Relaxed structures: Pbcn CaNb2O6(110) on Fddd RuAl2(101)

1 cell of CaNb2O6(110) on 2 of RuAl2(101), with [001] along [10-1]; the film is strained by −0.7% and −4.4% in the plane and +3.0% along its normal. The learned potential PET-MAD placed the film on the substrate, for up to three pairs of terminations. DFT then relaxed up to 6 Å on each side of the interface, with the rest of the substrate held and the rest of the film rigid, and the same atoms of each slab alone.

The interface (88 Al, 16 Ca, 32 Nb, 96 O and 44 Ru atoms), relaxed in r2SCAN+rVV10:
276
Lattice="4.9759 0 0 0 15.9251 0 0 0 57.6" pbc="T T F"
Al 3.57 3.375 6.626
Al 1.078 6.576 6.627
Al 3.57 11.338 6.626
Al 1.078 14.538 6.627
Al 3.672 0.454 6.752
Al 1.185 1.532 6.758
Al 3.672 8.416 6.752
Al 1.185 9.495 6.758
Ru 1.101 4.008 6.959
Ru 3.585 5.936 6.962
Ru 1.101 11.97 6.959
Ru 3.585 13.899 6.962
Al 4.96 2.662 8.812
Al 2.472 7.287 8.81
Al 4.96 10.625 8.812
Al 2.472 15.25 8.81
Ru 0.026 0.015 8.899
Ru 2.513 1.968 8.906
Al 2.559 4.578 8.872
Al 0.072 5.37 8.871
Ru 0.026 7.978 8.899
Ru 2.513 9.931 8.906
Al 2.559 12.54 8.872
Al 0.072 13.333 8.871
Al 1.446 0.626 10.917
Al 3.934 1.363 10.919
Al 1.402 3.335 10.917
Al 3.888 6.616 10.916
Al 1.446 8.589 10.917
Al 3.934 9.326 10.919
Al 1.402 11.297 10.917
Al 3.888 14.579 10.916
Ru 3.897 3.982 10.959
Ru 1.408 5.967 10.961
Ru 3.897 11.945 10.959
Ru 1.408 13.93 10.961
Ru 2.791 0 13
Ru 0.303 1.991 13
Al 2.791 2.621 13
Al 0.303 4.611 13
Al 2.791 5.342 13
Al 0.303 7.332 13
Ru 2.791 7.963 13
Ru 0.303 9.953 13
Al 2.791 10.583 13
Al 0.303 12.574 13
Al 2.791 13.304 13
Al 0.303 15.295 13
Al 4.169 0.63 15.071
Al 1.681 1.36 15.071
Al 4.169 3.351 15.071
Ru 1.681 3.981 15.071
Ru 4.169 5.972 15.071
Al 1.681 6.602 15.071
Al 4.169 8.593 15.071
Al 1.681 9.323 15.071
Al 4.169 11.314 15.071
Ru 1.681 11.944 15.071
Ru 4.169 13.934 15.071
Al 1.681 14.565 15.071
Ru 0.572 0 17.142
Ru 3.06 1.991 17.142
Al 0.572 2.621 17.142
Al 3.06 4.611 17.142
Al 0.572 5.342 17.142
Al 3.06 7.332 17.142
Ru 0.572 7.963 17.142
Ru 3.06 9.953 17.142
Al 0.572 10.583 17.142
Al 3.06 12.574 17.142
Al 0.572 13.304 17.142
Al 3.06 15.295 17.142
Al 1.95 0.63 19.213
Al 4.438 1.36 19.213
Al 1.95 3.351 19.213
Ru 4.438 3.981 19.213
Ru 1.95 5.972 19.213
Al 4.438 6.602 19.213
Al 1.95 8.593 19.213
Al 4.438 9.323 19.213
Al 1.95 11.314 19.213
Ru 4.438 11.944 19.213
Ru 1.95 13.934 19.213
Al 4.438 14.565 19.213
Ru 3.329 0 21.285
Ru 0.841 1.991 21.285
Al 3.329 2.621 21.285
Al 0.841 4.611 21.285
Al 3.329 5.342 21.285
Al 0.841 7.332 21.285
Ru 3.329 7.963 21.285
Ru 0.841 9.953 21.285
Al 3.329 10.583 21.285
Al 0.841 12.574 21.285
Al 3.329 13.304 21.285
Al 0.841 15.295 21.285
Ru 2.245 3.971 23.341
Ru 4.721 5.969 23.327
Al 2.243 6.636 23.336
Ru 2.239 11.944 23.32
Ru 4.697 13.936 23.312
Al 2.21 14.566 23.335
Al 4.7 0.624 23.36
Al 2.213 1.371 23.38
Al 4.749 3.326 23.404
Al 4.698 8.595 23.351
Al 2.201 9.365 23.384
Al 4.756 11.303 23.423
Al 1.096 5.378 25.348
Al 1.019 13.318 25.343
Al 3.514 4.519 25.433
Al 3.699 7.24 25.407
Ru 1.153 7.975 25.399
Ru 3.683 9.901 25.388
Al 3.472 12.511 25.431
Al 3.607 15.224 25.398
Ru 1.097 15.913 25.397
Ru 3.654 1.944 25.487
Al 1.221 2.564 25.551
Al 1.237 10.565 25.615
Al 2.436 0.586 27.35
Ru 0.122 4.031 27.326
Ru 2.606 5.984 27.28
Al 2.579 8.541 27.309
Ru 2.483 13.936 27.286
Ru 0.005 11.979 27.356
Al 0.177 6.634 27.53
Al 4.951 14.558 27.522
Al 0.014 1.626 27.901
Al 2.546 3.412 27.959
Al 0.03 9.634 27.971
Al 2.578 11.457 28.063
O 4.205 6.547 29.091
O 0.907 14.481 29.092
O 4.377 1.043 29.629
Nb 4.708 4.709 29.618
O 3.048 3.635 29.727
O 0.641 9.017 29.66
Nb 0.381 12.669 29.667
O 2.048 11.605 29.811
Ca 2.463 7.295 30.29
Ca 2.626 15.241 30.296
O 1.151 5.566 30.728
O 3.951 13.53 30.782
O 0.601 3.202 30.926
O 4.48 11.167 30.982
Nb 4.743 1.557 31.386
Nb 0.325 9.523 31.435
O 3.636 5.443 31.455
O 1.476 13.439 31.521
O 1.25 0.45 31.712
Nb 2.257 4.218 31.728
O 3.829 8.386 31.737
Nb 2.823 12.189 31.783
O 3.158 2.506 32.219
O 1.928 10.457 32.25
O 3.712 0.086 32.371
O 1.373 8.031 32.378
Ca 0.038 6.282 33.064
Ca 0.053 14.257 33.084
O 1.712 4.759 33.358
O 3.395 12.7 33.414
Nb 2.316 0.867 33.505
Nb 2.763 8.81 33.517
O 0.665 1.999 33.585
O 4.421 9.942 33.587
O 1.781 15.258 34.24
O 4.221 4.428 34.326
O 3.307 7.281 34.254
O 0.874 12.381 34.328
O 3.209 1.728 34.986
O 1.87 9.685 34.987
Nb 4.822 2.945 35.086
Nb 0.26 10.903 35.086
O 0.802 6.866 35.341
O 4.279 14.833 35.341
Ca 2.57 5.421 35.522
Ca 2.514 13.38 35.524
O 1.305 3.623 36.111
O 3.776 11.583 36.111
O 0.716 1.199 36.447
O 4.363 9.158 36.443
O 3.794 3.357 36.853
Nb 0.273 7.503 36.92
O 1.286 11.317 36.854
Nb 4.81 15.465 36.922
Nb 2.323 2.194 37.195
Nb 2.759 10.157 37.195
O 3.776 6.341 37.261
O 1.31 14.305 37.26
O 3.204 0.537 37.672
O 1.878 8.5 37.67
O 1.288 6.078 38.006
O 3.794 14.04 38.004
Ca 0.026 4.279 38.585
Ca 0.08 12.239 38.588
O 1.79 2.832 38.773
O 3.29 10.795 38.774
Nb 2.75 6.753 39.028
Nb 2.331 14.714 39.03
O 0.721 0.007 39.128
O 4.359 7.976 39.126
O 4.258 2.408 39.831
O 3.313 5.252 39.799
O 0.821 10.371 39.837
O 1.77 13.213 39.8
O 1.87 7.649 40.505
O 3.209 15.617 40.504
Nb 4.822 0.908 40.604
Nb 0.26 8.867 40.604
O 0.802 4.83 40.859
O 4.279 12.796 40.859
Ca 2.57 3.384 41.04
Ca 2.514 11.344 41.042
O 1.305 1.586 41.629
O 3.776 9.546 41.629
O 4.363 7.122 41.961
O 0.716 15.088 41.965
O 3.794 1.321 42.371
Nb 0.273 5.467 42.438
O 1.286 9.28 42.372
Nb 4.81 13.429 42.44
Nb 2.323 0.158 42.713
Nb 2.759 8.121 42.713
O 3.776 4.305 42.779
O 1.31 12.268 42.778
O 1.878 6.464 43.188
O 3.204 14.426 43.19
O 1.288 4.042 43.524
O 3.794 12.004 43.522
Ca 0.026 2.242 44.103
Ca 0.08 10.203 44.106
O 1.79 0.795 44.291
O 3.29 8.758 44.292
Nb 2.75 4.717 44.546
Nb 2.331 12.678 44.548
O 4.359 5.94 44.644
O 0.721 13.896 44.646
O 3.279 3.179 45.283
O 1.804 11.139 45.284
O 4.295 0.352 45.402
O 0.783 8.316 45.408
O 1.854 5.604 45.984
O 3.228 13.565 45.985
Nb 0.266 6.776 46.159
Nb 4.814 14.742 46.159
Ca 2.513 1.287 46.441
Ca 2.569 9.247 46.444
O 0.753 2.735 46.511
O 4.327 10.7 46.51
O 3.8 7.502 47.233
O 1.282 15.465 47.23
O 4.3 5.081 47.287
O 0.781 13.044 47.29
Nb 0.188 3.528 48.017
O 1.308 7.091 48.002
Nb 4.889 11.492 48.018
O 3.773 15.056 48
O 3.644 2.119 48.271
O 1.432 10.08 48.272
Nb 2.902 6.089 48.397
Nb 2.179 14.052 48.397
O 1.689 4.514 48.705
O 3.388 12.478 48.71
O 1.008 2.215 49.416
O 4.067 10.175 49.412
Ca 4.807 0.299 49.675
O 3.946 4.314 49.697
Ca 0.27 8.259 49.672
O 1.129 12.271 49.702
Nb 2.791 2.821 49.817
Nb 2.284 10.78 49.821
O 3.373 6.962 49.871
O 1.706 14.927 49.869
O 3.44 1.664 51.005
O 1.638 9.619 51.005

The strained slab of Pbcn CaNb2O6(110) alone (16 Ca, 32 Nb and 96 O atoms), relaxed in r2SCAN+rVV10:
144
Lattice="4.9759 0 0 0 15.9251 0 0 0 35.84" pbc="T T F"
O 4.102 5.971 6.729
O 0.92 13.935 6.732
O 4.164 0.68 7.862
Nb 4.749 4.813 7.909
O 0.859 8.643 7.862
Nb 0.274 12.776 7.912
O 3.587 3.322 8.04
O 1.435 11.285 8.04
Ca 2.742 7.343 8.061
Ca 2.282 15.306 8.065
O 1.548 5.44 8.328
O 3.474 13.402 8.33
O 0.878 3.14 9.016
O 4.144 11.102 9.016
Nb 4.631 1.572 9.324
Nb 0.392 9.535 9.323
O 3.891 5.535 9.451
O 1.131 13.496 9.455
O 1.261 0.574 9.729
Nb 2.38 4.132 9.715
O 3.76 8.537 9.728
Nb 2.643 12.094 9.717
O 3.244 2.572 10.448
O 1.778 10.535 10.449
O 3.74 0.14 10.495
O 1.281 8.103 10.496
O 1.806 4.911 11.226
O 3.218 12.872 11.227
Ca 0.051 6.36 11.285
Ca 4.973 14.324 11.288
Nb 2.301 0.878 11.569
Nb 2.722 8.839 11.568
O 0.713 2.051 11.751
O 4.309 10.014 11.75
O 3.251 7.303 12.32
O 1.773 15.267 12.322
O 4.254 4.47 12.443
O 0.77 12.43 12.446
O 3.18 1.72 13.088
O 1.841 9.677 13.089
Nb 4.793 2.936 13.189
Nb 0.231 10.895 13.188
O 0.773 6.858 13.444
O 4.25 14.824 13.444
Ca 2.541 5.412 13.624
Ca 2.485 13.372 13.626
O 1.276 3.614 14.213
O 3.747 11.574 14.213
O 0.687 1.19 14.549
O 4.334 9.149 14.545
O 3.765 3.349 14.955
Nb 0.244 7.495 15.023
O 1.257 11.309 14.957
Nb 4.781 15.457 15.024
Nb 2.294 2.186 15.298
Nb 2.731 10.149 15.297
O 3.748 6.333 15.363
O 1.281 14.296 15.362
O 3.175 0.529 15.774
O 1.85 8.492 15.772
O 1.26 6.069 16.109
O 3.765 14.031 16.106
Ca 4.973 4.27 16.687
Ca 0.051 12.231 16.691
O 1.761 2.823 16.875
O 3.261 10.786 16.876
Nb 2.722 6.745 17.13
Nb 2.302 14.706 17.132
O 0.692 -0.001 17.23
O 4.33 7.967 17.228
O 4.229 2.4 17.933
O 3.284 5.244 17.902
O 0.792 10.363 17.939
O 1.741 13.204 17.903
O 1.841 7.64 18.607
O 3.18 15.608 18.606
Nb 4.793 0.9 18.707
Nb 0.231 8.858 18.706
O 0.773 4.821 18.962
O 4.25 12.788 18.962
Ca 2.541 3.376 19.142
Ca 2.485 11.335 19.144
O 1.276 1.578 19.731
O 3.747 9.538 19.731
O 4.334 7.113 20.063
O 0.687 15.079 20.067
O 3.765 1.312 20.473
Nb 0.244 5.458 20.541
O 1.257 9.272 20.475
Nb 4.781 13.42 20.542
Nb 2.294 0.149 20.816
Nb 2.731 8.112 20.815
O 3.748 4.296 20.881
O 1.281 12.26 20.88
O 1.85 6.455 21.29
O 3.175 14.418 21.292
O 1.26 4.033 21.627
O 3.765 11.995 21.624
Ca 4.973 2.234 22.205
Ca 0.051 10.194 22.209
O 1.761 0.787 22.393
O 3.261 8.75 22.394
Nb 2.722 4.708 22.648
O 4.33 5.931 22.746
Nb 2.302 12.669 22.65
O 0.692 13.887 22.748
O 3.25 3.171 23.386
O 1.775 11.13 23.386
O 4.266 0.343 23.504
O 0.755 8.307 23.511
O 1.825 5.595 24.086
O 3.199 13.556 24.087
Nb 0.237 6.768 24.262
Nb 4.785 14.733 24.262
Ca 2.484 1.278 24.543
Ca 2.54 9.238 24.546
O 0.724 2.726 24.613
O 4.299 10.691 24.612
O 3.771 7.494 25.335
O 1.253 15.456 25.332
O 4.271 5.072 25.389
O 0.752 13.035 25.392
Nb 0.159 3.52 26.119
O 1.279 7.083 26.105
Nb 4.86 11.483 26.12
O 3.744 15.048 26.102
O 3.615 2.111 26.374
O 1.404 10.072 26.374
Nb 2.873 6.08 26.5
Nb 2.151 14.044 26.499
O 1.66 4.505 26.807
O 3.359 12.47 26.812
O 0.979 2.206 27.518
O 4.038 10.167 27.514
Ca 4.778 0.291 27.777
O 3.918 4.305 27.799
Ca 0.241 8.251 27.774
O 1.1 12.263 27.804
Nb 2.762 2.813 27.92
Nb 2.255 10.772 27.923
O 3.344 6.953 27.973
O 1.677 14.918 27.972
O 3.411 1.655 29.107
O 1.609 9.611 29.107
